Relaxed surfaces of Sc2AsTe (R-3m)

Miller indices refer to the conventional cell with roughly a = 4.0 Å, c = 19.7 Å. A slab's termination, or an adsorbate's site, needn't be the most stable one. Unless it was free, the lattice is the bulk crystal's, which may come from another functional.

A (10-14) slab (5 As, 10 Sc and 5 Te atoms), relaxed in r2SCAN:
20
Lattice="3.9817 0 0 0 8.1095 0 0 0 26.5365" pbc="T T F"
Te 1.991 2.085 7.371
As 1.991 6.138 7.498
Sc 0 4.34 7.718
Sc 0 7.972 7.822
Sc 1.991 6.293 10.276
As 0 0.004 10.435
Sc 1.991 1.814 10.475
Te 0 4.048 10.501
Sc 0 0.133 13.094
As 1.991 1.955 13.268
Te 1.991 6.01 13.268
Sc 0 3.776 13.443
Te 0 7.971 16.035
Sc 1.991 2.096 16.062
As 0 3.906 16.102
Sc 1.991 5.726 16.261
Sc 0 4.047 18.714
Sc 0 7.679 18.819
As 1.991 5.881 19.039
Te 1.991 1.825 19.165

A (10-17) slab (14 As, 28 Sc and 14 Te atoms), relaxed in r2SCAN:
56
Lattice="7.9633 0 0 -1.9908 10.4577 0 0 0 30.319" pbc="T T F"
Te -0.009 6.046 7.255
Sc 1.789 4.135 8.35
As 3.977 2.487 8.432
Sc 6.169 4.132 8.356
As 0.001 2.267 8.583
Sc 2.06 0.724 9.226
Sc 5.9 0.732 9.224
Te 2.008 8.982 9.462
Te 5.952 9.019 9.482
Sc -0.016 6.892 10.176
Sc 3.996 7.027 10.462
As 2 5.178 10.755
As 5.96 5.166 10.768
Sc 3.975 3.383 11.076
Sc 0.004 3.358 11.177
Te 2.003 1.276 11.975
Te 5.959 1.276 11.963
Sc 1.983 9.578 12.519
Sc 5.981 9.582 12.51
As -0.003 7.793 12.849
As 3.984 7.81 12.953
Sc 1.973 6.007 13.301
Sc 5.989 6.004 13.315
Te 0.004 3.909 14.087
Te 3.978 3.907 14.056
Sc 5.964 1.804 14.846
Sc 1.999 1.813 14.884
As 0.004 0.007 15.152
As 1.987 10.451 15.167
Sc -0.008 8.645 15.435
Sc 3.99 8.653 15.473
Te 1.987 6.549 16.232
Te 5.976 6.55 16.263
Sc 0.018 4.451 17.018
Sc 3.965 4.454 17.004
As 5.97 2.647 17.366
As 1.994 2.665 17.47
Sc 0.008 0.88 17.8
Sc 3.973 0.876 17.809
Te -0.013 9.182 18.344
Te 3.995 9.182 18.356
Sc 1.987 7.099 19.142
Sc 5.98 7.074 19.243
As -0.009 5.28 19.564
As 3.994 5.292 19.551
Sc 5.958 3.431 19.857
Sc 2.007 3.565 20.143
Te 4.003 1.439 20.837
Te -0.017 1.476 20.857
Sc -0.069 9.734 21.093
Sc 4.054 9.725 21.095
As 1.99 8.191 21.736
As 5.977 7.97 21.887
Sc 0.202 6.322 21.969
Sc 3.785 6.325 21.963
Te 2 4.412 23.064

A (0001) slab (4 As, 8 Sc and 4 Te atoms), relaxed in r2SCAN:
16
Lattice="3.9817 0 0 0 6.8965 0 0 0 28.2606" pbc="T T F"
Te 0 0.213 7.472
Sc 1.991 6.014 9.277
Sc 0 2.105 9.536
As 0 4.603 10.606
As 1.991 1.15 10.956
Sc 1.991 3.562 12.147
Sc 0 6.789 12.284
Te 0 2.335 14.077
Te 1.991 5.711 14.183
Sc 1.991 1.257 15.977
Sc 0 4.483 16.113
As 0 6.896 17.304
As 1.991 3.443 17.655
Sc 1.991 5.94 18.724
Sc 0 2.032 18.983
Te 1.991 0.937 20.789
